Relaxed point defects in Mo2TeI2 (Cmcm)

Each is one defect in a periodic cell, named by the atoms that it adds and removes. Nearby atoms may have rearranged, and its site needn't be the most stable one. Unless it was free, the lattice is the bulk crystal's, which may come from another functional.

Mo in place of one I atom (I23Mo25Te12, charge +1), loosely relaxed in r2SCAN+rVV10:
60
Lattice="9.2255 -3.6195 0 0 0 13.3515 -9.2255 -10.8584 0" pbc="T T T"
Mo -6.914 -9.244 0.723
Mo 0.017 -5.533 0.749
I -2.92 -12.78 0.796
Mo -0.063 -12.65 0.764
I 2.85 -5.457 0.808
I -2.796 -5.409 0.818
Mo -1.353 -7.78 1.248
Mo 1.353 -7.804 1.244
Mo 7.934 -4.186 1.237
Mo -7.792 -11.411 1.316
Te 0.067 -2.896 1.729
Te -0.007 -10.103 1.776
Te 0.013 -13.741 3.346
I -3.287 -8.566 3.302
I 3.247 -8.594 3.347
Te 0.012 -6.523 3.347
I 6.033 -5.004 3.32
I -5.89 -12.019 3.36
Te 0.063 -2.857 4.921
Te -0.018 -10.103 4.956
Mo -1.355 -7.786 5.441
Mo 1.354 -7.805 5.449
Mo 7.899 -4.187 5.427
Mo -7.846 -11.389 5.471
I -2.821 -12.694 5.859
I -6.416 -9.012 5.921
Mo 0.015 -5.522 5.947
I -2.799 -5.414 5.861
I 2.83 -5.445 5.876
Mo -0.002 -12.761 5.958
Mo -0.009 -8.938 7.425
Mo 0.005 -1.709 7.409
I -2.823 -9.018 7.485
I 2.805 -9.046 7.502
I 6.42 -5.442 7.452
I 2.825 -1.773 7.522
Mo -1.368 -13.931 7.903
Mo -7.885 -10.274 7.946
Mo -1.35 -6.656 7.917
Mo 1.358 -6.675 7.923
Te -0.048 -11.602 8.437
Te 0.018 -4.362 8.426
I -3.244 -13.195 10.029
I -5.955 -9.419 10.004
Te -0.009 -7.934 10.024
I -3.233 -5.867 10.026
I 3.273 -5.94 10.035
Te -0.007 -0.73 9.995
Te -0.035 -11.586 11.608
Te 0.069 -4.36 11.631
Mo -7.761 -10.194 12.05
Mo -1.32 -13.931 12.12
Mo -1.342 -6.654 12.124
Mo 1.367 -6.691 12.123
I 6.515 -5.462 12.546
I 2.886 -1.721 12.531
I 2.794 -9.125 12.583
I -2.864 -9.007 12.573
Mo -0.017 -8.932 12.631
Mo 0.1 -1.665 12.628

Mo in place of one I atom (I23Mo25Te12, charge -1), loosely relaxed in r2SCAN+rVV10:
60
Lattice="9.2255 -3.6195 0 0 0 13.3515 -9.2255 -10.8584 0" pbc="T T T"
Mo 0.001 -12.622 0.7
Mo 0.006 -5.535 0.739
I -2.89 -12.745 0.836
I -2.806 -5.422 0.809
I 2.847 -5.449 0.788
Mo -6.861 -9.274 0.88
Mo -1.347 -7.793 1.244
Mo 1.353 -7.798 1.244
Mo 7.967 -4.146 1.235
Mo -7.77 -11.414 1.331
Te 0.064 -2.897 1.712
Te 0.038 -10.107 1.774
I -3.289 -8.578 3.298
Te 0.009 -6.519 3.344
I 6.036 -4.996 3.318
Te 0.049 -13.732 3.355
I -5.876 -12.045 3.387
I 3.257 -8.584 3.351
Te -0.016 -10.098 4.945
Te 0.065 -2.87 4.919
Mo -1.355 -7.784 5.431
Mo 1.349 -7.797 5.444
Mo 7.92 -4.202 5.43
Mo 1.367 -0.55 5.475
I -2.819 -12.696 5.836
Mo -0.008 -12.756 5.939
I -6.419 -9.019 5.908
Mo 0.012 -5.517 5.95
I -2.806 -5.415 5.855
I 2.832 -5.442 5.884
Mo -0.015 -8.937 7.415
Mo 0.011 -1.72 7.423
I 2.801 -9.051 7.494
I -2.833 -9.022 7.471
I 6.419 -5.45 7.468
I 2.828 -1.785 7.553
Mo -1.368 -13.932 7.903
Mo -7.891 -10.276 7.948
Mo -1.349 -6.663 7.91
Mo 1.345 -6.681 7.922
Te -0.054 -11.603 8.408
Te 0.012 -4.371 8.432
I -3.28 -13.18 10.001
I -5.968 -9.4 10.009
Te -0.017 -7.954 10.023
I 3.272 -5.954 10.031
I -3.247 -5.877 10.015
Te -0.015 -0.717 9.992
Te -0.043 -11.58 11.564
Te 0.05 -4.362 11.627
Mo -1.354 -13.906 12.097
Mo -7.795 -10.17 12.083
Mo -1.347 -6.674 12.118
Mo 1.35 -6.701 12.117
I 2.894 -1.699 12.535
I 2.785 -9.129 12.585
I -2.873 -9.025 12.587
Mo -0.025 -8.956 12.645
I 6.503 -5.442 12.571
Mo 0.093 -1.639 12.617

Te in place of one Mo atom (I24Mo23Te13, charge +2), loosely relaxed in r2SCAN+rVV10:
60
Lattice="9.2255 -3.6195 0 0 0 13.3515 -9.2255 -10.8584 0" pbc="T T T"
Te -0.056 -12.861 0.624
I -3.314 -12.93 0.698
I -5.996 -9.353 0.681
Mo 0.007 -5.461 0.74
I -2.808 -5.401 0.822
I 2.825 -5.295 0.818
Mo 7.77 -4.21 1.223
Mo 1.35 -0.606 1.213
Mo -1.296 -7.738 1.261
Mo 1.399 -7.682 1.262
Te -0.062 -2.837 1.729
Te 0.112 -9.95 1.791
I -3.195 -8.55 3.35
Te -0.017 -13.883 3.429
I 3.289 -8.478 3.37
Te 0.024 -6.479 3.363
I 5.99 -5.038 3.378
I 3.161 -1.429 3.366
Te 0.04 -10.11 4.972
Te -0.04 -2.91 4.978
Mo -1.326 -7.808 5.46
Mo 1.38 -7.787 5.468
Mo 7.865 -4.239 5.494
Mo 1.314 -0.636 5.495
I -2.812 -12.699 5.828
I -6.421 -9.122 5.844
Mo -0.005 -12.82 5.914
I -2.81 -5.449 5.877
I 2.818 -5.404 5.894
Mo 0.003 -5.539 5.962
I -2.794 -9.034 7.509
I 2.837 -9 7.53
Mo 0.024 -8.9 7.467
Mo -0.029 -1.71 7.474
I 6.382 -5.403 7.567
I 2.79 -1.804 7.572
Mo -1.369 -13.869 7.921
Mo -7.895 -10.269 7.929
Mo -1.355 -6.657 7.941
Mo 1.368 -6.634 7.944
Te 0.005 -11.562 8.445
Te -0.017 -4.357 8.444
I -3.277 -13.057 9.962
I -5.989 -9.498 9.981
Te 0.034 -7.885 10.038
I -3.254 -5.903 10.03
I 3.255 -5.8 10.021
Te -0.049 -0.693 10.033
Te 0.007 -11.524 11.374
Te -0.024 -4.327 11.585
Mo -7.85 -10.306 12.013
Mo 7.747 -3.053 12.008
Mo -1.334 -6.631 12.124
Mo 1.387 -6.584 12.126
I 6.384 -5.449 12.493
I 2.671 -1.857 12.452
I -2.699 -9.039 12.562
I 2.862 -8.951 12.577
Mo 0.068 -8.876 12.621
Mo -0.073 -1.703 12.586

Te in place of one Mo atom (I24Mo23Te13, charge -2), relaxed in r2SCAN+rVV10:
60
Lattice="9.2255 -3.6195 0 0 0 13.3515 -9.2255 -10.8584 0" pbc="T T T"
I 3.02 -5.032 0.517
Mo -0.142 -12.816 0.677
I -6.476 -9.005 0.715
I -2.954 -12.823 0.753
Mo 0.19 -5.475 0.808
I -2.666 -5.441 0.95
Te 1.462 -7.797 1.021
Mo 7.845 -4.255 1.204
Mo 1.333 -0.522 1.184
Mo -1.25 -7.847 1.372
Te 0.084 -2.854 1.733
Te -0.063 -10.325 1.756
Te -0.039 -13.78 3.309
I -5.97 -12.119 3.32
I 5.963 -5.047 3.326
I -3.222 -8.553 3.39
Te 0.087 -6.478 3.502
I 3.461 -8.723 3.875
Te -0.004 -2.875 4.921
Te -0.01 -10.061 4.97
Mo 7.853 -4.198 5.395
Mo 1.318 -0.546 5.418
Mo -1.363 -7.755 5.517
Mo 1.365 -7.782 5.538
I -2.864 -12.688 5.809
Mo -0.052 -12.756 5.908
I -6.462 -9.021 5.86
I 2.796 -5.394 5.938
Mo -0.032 -5.504 6.029
I -2.829 -5.416 5.98
I 6.38 -5.445 7.427
Mo -0.032 -1.715 7.384
I -2.862 -9.017 7.532
Mo -0.034 -8.928 7.478
I 2.787 -1.771 7.472
I 2.767 -9.043 7.656
Mo -7.934 -10.283 7.892
Mo 7.816 -3.076 7.87
Mo -1.364 -6.653 7.998
Mo 1.33 -6.649 7.999
Te -0.086 -11.619 8.384
Te -0.025 -4.329 8.499
I 3.31 -5.802 9.931
I -6.042 -9.443 9.96
I 5.871 -2.367 9.957
Te -0.053 -0.723 9.978
Te -0.049 -7.938 10.061
I -3.178 -5.885 10.137
Te -0.172 -11.654 11.552
Te 0.094 -4.401 11.676
I 2.818 -9.292 11.817
Mo 1.505 -6.672 11.978
Mo -7.954 -10.268 12.055
Mo 7.787 -3.143 12.067
Mo -1.245 -6.695 12.23
I 2.814 -1.675 12.448
I 6.449 -5.574 12.509
Mo 0.06 -9.073 12.576
Mo 0.012 -1.729 12.587
I -2.773 -9.017 12.687

Te in place of one Mo atom (I24Mo23Te13, charge +1, atomic moments summing to 0.9 μB), loosely relaxed in r2SCAN+rVV10:
60
Lattice="9.2255 -3.6195 0 0 0 13.3515 -9.2255 -10.8584 0" pbc="T T T"
Te -0.05 -12.932 0.633
I -3.306 -12.906 0.687
I -5.989 -9.345 0.665
Mo 0.007 -5.45 0.748
I -2.807 -5.396 0.826
I 2.822 -5.287 0.822
Mo 7.731 -4.211 1.243
Mo 1.389 -0.607 1.235
Mo -1.291 -7.737 1.255
Mo 1.396 -7.677 1.255
Te -0.06 -2.817 1.741
Te 0.117 -9.961 1.758
I -3.192 -8.56 3.348
Te -0.021 -13.909 3.437
I 3.285 -8.483 3.371
Te 0.025 -6.483 3.365
I 5.957 -5.041 3.398
I 3.183 -1.447 3.393
Te 0.041 -10.114 4.975
Te -0.039 -2.91 4.976
Mo -1.325 -7.81 5.46
Mo 1.376 -7.787 5.469
Mo 7.86 -4.245 5.497
Mo 1.315 -0.641 5.499
I -2.812 -12.701 5.825
I -6.422 -9.124 5.844
Mo -0.006 -12.826 5.917
I -2.816 -5.452 5.876
I 2.814 -5.402 5.894
Mo -0.001 -5.537 5.964
I -2.794 -9.044 7.503
I 2.838 -9.002 7.53
Mo 0.024 -8.91 7.465
Mo -0.031 -1.712 7.476
I 6.38 -5.41 7.574
I 2.786 -1.816 7.578
Mo -1.373 -13.873 7.925
Mo -7.893 -10.277 7.932
Mo -1.358 -6.665 7.937
Mo 1.364 -6.637 7.943
Te -0.025 -4.361 8.444
Te 0.004 -11.569 8.47
I -3.297 -13.044 9.939
I -5.953 -9.504 9.954
Te 0.032 -7.878 10.034
I -3.253 -5.9 10.026
I 3.254 -5.802 10.016
Te -0.051 -0.677 10.025
Te 0.008 -11.544 11.383
Te -0.032 -4.306 11.604
Mo -1.497 -13.886 11.992
Mo -7.825 -10.282 11.99
Mo -1.331 -6.623 12.128
Mo 1.383 -6.57 12.128
I 2.679 -1.849 12.447
I 6.381 -5.446 12.482
I -2.695 -9.036 12.557
Mo 0.072 -8.871 12.608
I 2.867 -8.938 12.57
Mo -0.07 -1.669 12.597

Te in place of one Mo atom (I24Mo23Te13, charge -1, atomic moments summing to 0.9 μB), relaxed in r2SCAN+rVV10:
60
Lattice="9.2255 -3.6195 0 0 0 13.3515 -9.2255 -10.8584 0" pbc="T T T"
I 3.016 -5.03 0.518
Mo -0.14 -12.825 0.689
I -6.481 -9.004 0.729
I -2.95 -12.834 0.767
Mo 0.187 -5.495 0.778
I -2.658 -5.434 0.943
Te 1.509 -7.823 1.026
Mo 7.85 -4.268 1.205
Mo 1.34 -0.529 1.183
Mo -1.245 -7.829 1.349
Te 0.096 -2.868 1.726
Te -0.059 -10.321 1.761
Te -0.038 -13.788 3.309
I -5.969 -12.119 3.319
I 5.971 -5.058 3.322
I -3.201 -8.546 3.373
Te 0.091 -6.476 3.503
I 3.461 -8.722 3.877
Te 0 -2.875 4.924
Te -0.009 -10.062 4.975
Mo 7.852 -4.2 5.396
Mo 1.324 -0.546 5.419
Mo -1.362 -7.755 5.521
Mo 1.366 -7.783 5.541
I -2.864 -12.691 5.808
Mo -0.052 -12.758 5.909
I -6.461 -9.019 5.858
Mo -0.033 -5.503 6.033
I -2.829 -5.417 5.979
I 2.796 -5.397 5.95
I 6.382 -5.445 7.43
Mo -0.029 -1.709 7.386
I -2.863 -9.015 7.528
Mo -0.034 -8.926 7.48
I 2.788 -1.767 7.475
I 2.766 -9.039 7.652
Mo -7.93 -10.278 7.892
Mo 7.814 -3.073 7.87
Mo -1.371 -6.651 7.997
Mo 1.328 -6.644 7.999
Te -0.087 -11.617 8.386
Te -0.029 -4.325 8.502
I 3.294 -5.803 9.945
I -6.045 -9.435 9.965
I 5.877 -2.372 9.966
Te -0.05 -0.714 9.979
Te -0.066 -7.939 10.066
I -3.191 -5.88 10.136
Te -0.172 -11.649 11.563
Te 0.08 -4.407 11.666
I 2.798 -9.306 11.799
Mo 1.482 -6.676 11.979
Mo -7.949 -10.262 12.059
Mo 7.789 -3.141 12.075
Mo -1.268 -6.688 12.209
I 2.819 -1.671 12.439
I 6.454 -5.577 12.502
Mo 0.041 -9.05 12.582
Mo 0.019 -1.724 12.579
I -2.777 -9.011 12.693

Te in place of one I atom (I23Mo24Te13, charge +1), loosely relaxed in r2SCAN+rVV10:
60
Lattice="9.2255 -3.6195 0 0 0 13.3515 -9.2255 -10.8584 0" pbc="T T T"
Mo 0.025 -12.776 0.724
Mo -0.005 -5.512 0.736
I -2.792 -12.666 0.801
I -6.394 -9.056 0.797
I 2.816 -5.469 0.838
I -2.835 -5.434 0.829
Mo 1.321 -7.796 1.249
Mo 7.888 -4.176 1.227
Mo 1.367 -0.567 1.223
Mo -1.359 -7.786 1.255
Te -0.06 -10.122 1.701
Te 0.008 -2.862 1.732
Te 0.03 -13.768 3.33
I -3.213 -8.612 3.349
Te -0.009 -6.465 3.344
I 5.988 -4.948 3.332
I 3.262 -1.348 3.33
Te 2.698 -9.027 3.354
Te 0.007 -2.858 4.926
Te -0.03 -10.105 4.977
Mo -1.347 -7.775 5.427
Mo 1.335 -7.769 5.444
Mo 7.894 -4.17 5.428
Mo 1.375 -0.568 5.433
Mo 0.038 -12.771 5.935
I -2.777 -12.65 5.852
I -6.38 -9.06 5.865
Mo 0 -5.494 5.949
I -2.824 -5.423 5.856
I 2.82 -5.442 5.859
Mo 0.002 -8.945 7.423
Mo 0.011 -1.701 7.405
I -2.81 -9.026 7.488
I 2.811 -9.017 7.502
I 6.422 -5.397 7.476
I 2.824 -1.814 7.485
Mo -1.332 -13.898 7.907
Mo -7.849 -10.298 7.911
Mo -1.351 -6.66 7.908
Mo 1.345 -6.656 7.924
Te 0.035 -11.607 8.418
Te -0.005 -4.354 8.426
I -3.232 -13.124 9.996
I -5.952 -9.535 10.007
Te -0.017 -7.934 10.015
I -3.251 -5.895 10.018
I 3.246 -5.892 10.024
Te 0.009 -0.704 10.005
Te 0.025 -11.607 11.595
Te -0.007 -4.368 11.613
Mo -1.337 -13.906 12.1
Mo -7.855 -10.3 12.1
Mo -1.358 -6.669 12.127
Mo 1.342 -6.67 12.117
I -2.825 -9.03 12.545
I 2.797 -9.035 12.539
I 6.415 -5.411 12.535
I 2.817 -1.821 12.527
Mo -0.011 -8.951 12.611
Mo 0.004 -1.707 12.605

Te in place of one I atom (I23Mo24Te13, charge -1), relaxed in r2SCAN+rVV10:
60
Lattice="9.2255 -3.6195 0 0 0 13.3515 -9.2255 -10.8584 0" pbc="T T T"
Mo 0.017 -12.753 0.741
Mo 0.001 -5.516 0.742
I -2.825 -12.679 0.819
Te -6.467 -9.057 0.797
I -2.816 -5.42 0.82
I 2.821 -5.431 0.807
Mo -7.847 -11.385 1.232
Mo 1.349 -7.794 1.244
Mo 7.887 -4.178 1.232
Mo -1.354 -7.789 1.251
Te 0 -10.095 1.745
Te 0.033 -2.861 1.733
Te 0.014 -13.764 3.344
Te 0.007 -6.519 3.347
I 5.98 -4.97 3.34
I -3.257 -8.557 3.356
I 3.25 -8.575 3.352
I 3.272 -1.321 3.368
Te -0.001 -10.096 4.937
Te 0.014 -2.861 4.931
Mo -1.349 -7.79 5.441
Mo 1.353 -7.793 5.446
Mo 7.881 -4.179 5.432
Mo 1.359 -0.552 5.438
Mo -0.004 -12.76 5.936
I -2.819 -12.673 5.853
I -6.414 -9.034 5.866
Mo 0.003 -5.517 5.948
I -2.812 -5.421 5.865
I 2.819 -5.426 5.879
Mo -0.004 -8.942 7.416
Mo 0.003 -1.699 7.412
I -2.82 -9.032 7.486
I 2.81 -9.04 7.497
I 6.412 -5.424 7.482
I 2.819 -1.79 7.496
Mo -1.357 -13.912 7.906
Mo -7.875 -10.282 7.915
Mo -1.354 -6.665 7.918
Mo 1.347 -6.671 7.922
Te -0.012 -11.604 8.416
Te 0.003 -4.362 8.425
I -3.259 -13.138 10
I -5.975 -9.487 9.99
Te -0.012 -7.94 10.019
I -3.253 -5.884 10.015
I 3.255 -5.902 10.018
Te 0.003 -0.692 10.003
Te -0.004 -11.59 11.612
Te 0.005 -4.364 11.618
Mo -1.349 -13.905 12.118
Mo -7.858 -10.26 12.124
Mo -1.354 -6.669 12.127
Mo 1.346 -6.675 12.122
I 2.801 -9.042 12.549
I 6.413 -5.422 12.537
I 2.83 -1.775 12.531
I -2.83 -9.029 12.573
Mo -0.013 -8.944 12.628
Mo 0.014 -1.69 12.61

I in place of one Mo atom (I25Mo23Te12, charge +1), loosely relaxed in r2SCAN+rVV10:
60
Lattice="9.2255 -3.6195 0 0 0 13.3515 -9.2255 -10.8584 0" pbc="T T T"
I -0.023 -13.035 0.607
I -3.274 -12.902 0.701
I -5.976 -9.336 0.675
Mo 0.01 -5.46 0.75
I -2.804 -5.385 0.818
I 2.824 -5.319 0.832
Mo -1.31 -7.74 1.236
Mo 1.378 -7.708 1.246
Mo 7.73 -4.221 1.286
Mo 1.441 -0.614 1.274
Te 0.058 -9.99 1.727
Te -0.031 -2.814 1.749
I -3.208 -8.544 3.345
I 3.266 -8.531 3.353
Te 0.014 -6.504 3.357
I 5.966 -5.086 3.403
I 3.211 -1.474 3.405
Te -0.009 -13.935 3.455
Te 0.021 -10.128 4.966
Te -0.014 -2.924 4.981
Mo -1.333 -7.816 5.456
Mo 1.37 -7.809 5.457
Mo 7.87 -4.269 5.502
Mo 1.334 -0.655 5.503
I -2.811 -12.729 5.827
I -6.421 -9.124 5.834
Mo -0.003 -12.84 5.914
I -2.81 -5.449 5.871
I 2.821 -5.427 5.876
Mo 0.006 -5.551 5.957
I -2.798 -9.044 7.506
I 2.831 -9.027 7.519
Mo 0.018 -8.919 7.458
Mo -0.014 -1.718 7.483
I 6.395 -5.427 7.586
I 2.801 -1.824 7.582
Mo -1.365 -13.887 7.929
Mo -7.879 -10.281 7.931
Mo -1.354 -6.664 7.932
Mo 1.372 -6.653 7.93
Te 0 -4.37 8.441
Te 0 -11.58 8.46
I -3.295 -13.067 9.94
I -5.933 -9.495 9.943
Te 0.032 -7.87 10.021
I -3.247 -5.875 10.016
I 3.259 -5.819 10.013
Te -0.029 -0.659 10.032
Te 0.03 -11.523 11.356
Te -0.007 -4.294 11.611
Mo -1.491 -13.853 11.986
Mo -7.785 -10.243 11.976
Mo -1.328 -6.608 12.118
Mo 1.385 -6.579 12.128
I -2.707 -9.017 12.52
I 6.398 -5.423 12.492
I 2.706 -1.829 12.452
I 2.856 -8.955 12.563
Mo 0.058 -8.871 12.585
Mo -0.046 -1.656 12.606

I in place of one Mo atom (I25Mo23Te12, charge +3), relaxed in r2SCAN+rVV10:
60
Lattice="9.2255 -3.6195 0 0 0 13.3515 -9.2255 -10.8584 0" pbc="T T T"
I 3.063 -5.092 0.522
Mo -0.162 -12.834 0.717
I -2.995 -12.969 0.76
I -6.575 -8.901 0.795
Mo 0.271 -5.523 0.769
I 1.495 -7.975 1.007
I -2.552 -5.387 0.96
Mo -7.853 -11.374 1.188
Mo 7.879 -4.322 1.205
Mo -1.255 -7.792 1.376
Te 0.183 -2.89 1.735
Te -0.629 -10.361 1.884
Te -0.025 -13.828 3.301
I -5.925 -12.061 3.3
I 6.038 -5.161 3.322
I -3.239 -8.355 3.392
Te 0.159 -6.431 3.51
I 3.428 -8.814 3.821
Te 0 -10.08 4.913
Te 0.095 -2.877 4.933
Mo -7.846 -11.398 5.42
Mo 7.89 -4.238 5.397
Mo 1.38 -7.827 5.517
Mo -1.343 -7.741 5.522
I -2.846 -12.744 5.779
I -6.456 -8.996 5.85
Mo -0.039 -12.79 5.872
Mo 0.009 -5.499 6.03
I 2.836 -5.451 5.964
I -2.783 -5.38 5.964
Mo 0.022 -1.677 7.408
I -2.854 -8.965 7.525
Mo -0.039 -8.893 7.504
I 6.438 -5.448 7.452
I 2.833 -1.712 7.499
I 2.762 -9.034 7.631
Mo -1.394 -13.916 7.867
Mo -7.904 -10.228 7.893
Mo -1.365 -6.615 8
Mo 1.348 -6.643 7.995
Te -0.097 -11.587 8.384
Te 0.015 -4.318 8.524
I -6.046 -9.366 9.992
I 3.29 -5.828 9.967
I 5.893 -2.406 9.969
Te -0.007 -0.683 9.983
Te -0.084 -7.937 10.089
I -3.151 -5.817 10.178
Te -0.215 -11.648 11.542
Te 0.133 -4.414 11.645
I 2.756 -9.345 11.7
Mo 1.502 -6.705 11.982
Mo -7.934 -10.213 12.071
Mo 7.79 -3.159 12.07
Mo -1.248 -6.661 12.209
I 2.866 -1.604 12.444
I 6.514 -5.623 12.479
Mo -0.005 -9.081 12.557
Mo 0.078 -1.705 12.563
I -2.808 -8.927 12.692

I in place of one Mo atom (I25Mo23Te12, charge -1), loosely relaxed in r2SCAN+rVV10:
60
Lattice="9.2255 -3.6195 0 0 0 13.3515 -9.2255 -10.8584 0" pbc="T T T"
I 3.198 -4.838 0.315
I -2.95 -12.859 0.843
Mo -0.148 -12.775 0.783
I -6.535 -8.917 0.834
Mo 0.231 -5.918 0.769
I -2.875 -5.447 0.813
I 2.194 -7.848 0.88
Mo -7.875 -11.368 1.23
Mo -1.443 -7.812 1.242
Mo 7.891 -4.286 1.234
Te 0.138 -2.951 1.658
Te -0.163 -10.178 1.812
I -5.955 -12.095 3.35
I 5.998 -5.099 3.338
Te -0.042 -13.801 3.355
I -3.3 -8.529 3.417
Te 0.069 -6.612 3.458
I 3.411 -8.856 3.869
Te 0.038 -2.874 4.925
Te -0.072 -10.099 5.013
Mo 7.859 -4.218 5.432
Mo -1.383 -7.777 5.521
Mo 1.343 -7.845 5.537
Mo 1.341 -0.538 5.452
I -2.879 -12.728 5.856
I -6.472 -9.005 5.895
I 2.806 -5.455 5.893
I -2.801 -5.403 5.94
Mo -0.062 -12.771 5.963
Mo -0.008 -5.529 5.991
Mo -0.005 -1.711 7.408
Mo -0.058 -8.945 7.504
I 6.404 -5.473 7.469
I 2.814 -1.762 7.503
I 2.739 -9.064 7.636
I -2.884 -8.98 7.558
Mo -7.921 -10.275 7.927
Mo 7.816 -3.092 7.913
Mo 1.337 -6.657 7.971
Mo -1.351 -6.623 7.984
Te -0.098 -11.628 8.454
Te 0.026 -4.327 8.503
I 3.319 -5.798 9.865
I -6.055 -9.396 9.986
I -3.147 -5.765 10.037
I 5.888 -2.378 10.019
Te -0.02 -0.675 10.017
Te -0.076 -7.964 10.077
I 2.81 -9.385 11.447
Te -0.188 -11.529 11.702
Te 0.127 -4.451 11.773
Mo 1.558 -6.697 11.9
Mo -7.949 -10.167 12.124
Mo 7.817 -3.095 12.136
Mo -1.328 -6.69 12.155
I -2.967 -8.957 12.534
I 6.547 -5.567 12.489
I 2.871 -1.52 12.461
Mo 0.081 -1.689 12.585
Mo 0.083 -8.84 12.786

I in place of one Mo atom (I25Mo23Te12, charge -3), loosely relaxed in r2SCAN+rVV10:
60
Lattice="9.2255 -3.6195 0 0 0 13.3515 -9.2255 -10.8584 0" pbc="T T T"
I 2.65 -8.274 0.41
Mo -0.032 -5.459 0.75
Mo -0.158 -12.726 0.767
I -2.973 -12.63 0.832
I -6.496 -9.03 0.765
I -2.896 -5.495 0.877
I 2.728 -4.868 0.906
Mo -1.335 -7.852 1.232
Mo 7.736 -4.131 1.279
Mo 1.228 -0.51 1.255
Te 0.02 -10.185 1.818
Te -0.141 -2.807 1.77
Te 0.216 -6.681 3.306
I 3.181 -1.316 3.326
Te -0.076 -13.722 3.368
I -3.188 -8.647 3.436
I 5.87 -4.907 3.402
I 3.54 -8.871 3.901
Te -0.052 -2.86 4.94
Te 0.084 -10.104 5.029
Mo 7.828 -4.156 5.448
Mo 1.297 -0.558 5.429
Mo -1.252 -7.799 5.486
Mo 1.467 -7.828 5.511
I -2.832 -12.616 5.88
I -6.409 -9.083 5.919
Mo 0.08 -5.553 5.929
I -2.711 -5.449 5.891
I 2.888 -5.426 5.873
Mo -0.009 -12.754 5.98
I 2.77 -1.865 7.41
Mo -0.051 -1.711 7.407
Mo 0.085 -8.925 7.507
I 6.366 -5.408 7.499
I -2.739 -9.018 7.553
I 2.87 -8.989 7.573
Mo -1.385 -13.892 7.927
Mo -7.903 -10.353 7.927
Mo -1.238 -6.641 7.948
Mo 1.433 -6.631 7.967
Te 0.073 -4.326 8.424
Te 0.059 -11.63 8.471
I -3.122 -5.865 9.921
I -3.333 -13.095 9.984
I -5.968 -9.862 9.962
Te -0.123 -0.69 10.027
Te 0.118 -7.85 10.104
I 3.309 -5.794 10.106
I 2.812 -10.079 10.922
Te -0.163 -4.25 11.615
Te -0.13 -11.557 11.684
Mo -1.496 -13.869 12.149
Mo -8.014 -10.264 12.122
Mo -1.346 -6.631 12.159
Mo 1.331 -6.387 12.293
I -2.837 -8.981 12.506
I 2.663 -1.725 12.542
I 6.251 -5.383 12.617
Mo -0.156 -1.651 12.655
Mo 0.131 -8.773 12.846

I in place of one Mo atom (I25Mo23Te12, charge +2, atomic moments summing to 0.9 μB), loosely relaxed in r2SCAN+rVV10:
60
Lattice="9.2255 -3.6195 0 0 0 13.3515 -9.2255 -10.8584 0" pbc="T T T"
I -0.021 -12.974 0.606
I -3.281 -12.906 0.702
I -5.97 -9.353 0.675
Mo 0.008 -5.468 0.747
I -2.805 -5.392 0.818
I 2.821 -5.314 0.833
Mo -1.309 -7.744 1.245
Mo 1.385 -7.705 1.253
Mo 7.755 -4.215 1.26
Mo 1.409 -0.615 1.252
Te -0.043 -2.826 1.738
Te 0.072 -9.978 1.761
I -3.203 -8.558 3.345
I 3.27 -8.52 3.356
Te 0.014 -6.499 3.358
I 5.984 -5.064 3.381
I 3.189 -1.467 3.381
Te -0.008 -13.92 3.452
Te 0.029 -10.124 4.966
Te -0.024 -2.925 4.982
Mo -1.331 -7.818 5.457
Mo 1.375 -7.805 5.459
Mo 7.87 -4.262 5.499
Mo 1.329 -0.656 5.501
I -2.806 -12.718 5.829
I -6.417 -9.132 5.837
Mo 0 -12.835 5.912
I -2.809 -5.454 5.872
I 2.819 -5.421 5.877
Mo 0.004 -5.553 5.957
I -2.793 -9.042 7.51
I 2.836 -9.013 7.523
Mo 0.023 -8.909 7.462
Mo -0.018 -1.718 7.48
I 6.392 -5.419 7.576
I 2.799 -1.819 7.576
Mo -1.362 -13.881 7.923
Mo -7.883 -10.279 7.927
Mo -1.354 -6.661 7.936
Mo 1.373 -6.644 7.935
Te 0.01 -11.572 8.437
Te -0.008 -4.365 8.443
I -3.278 -13.064 9.955
I -5.95 -9.512 9.964
Te 0.038 -7.874 10.028
I -3.246 -5.881 10.021
I 3.263 -5.811 10.018
Te -0.034 -0.676 10.038
Te 0.024 -11.505 11.347
Te -0.016 -4.311 11.596
Mo -1.48 -13.875 11.993
Mo -7.801 -10.276 11.987
Mo -1.331 -6.618 12.119
Mo 1.388 -6.582 12.128
I -2.703 -9.027 12.528
I 6.399 -5.431 12.497
I 2.692 -1.85 12.457
I 2.858 -8.954 12.568
Mo 0.062 -8.875 12.6
Mo -0.053 -1.684 12.597
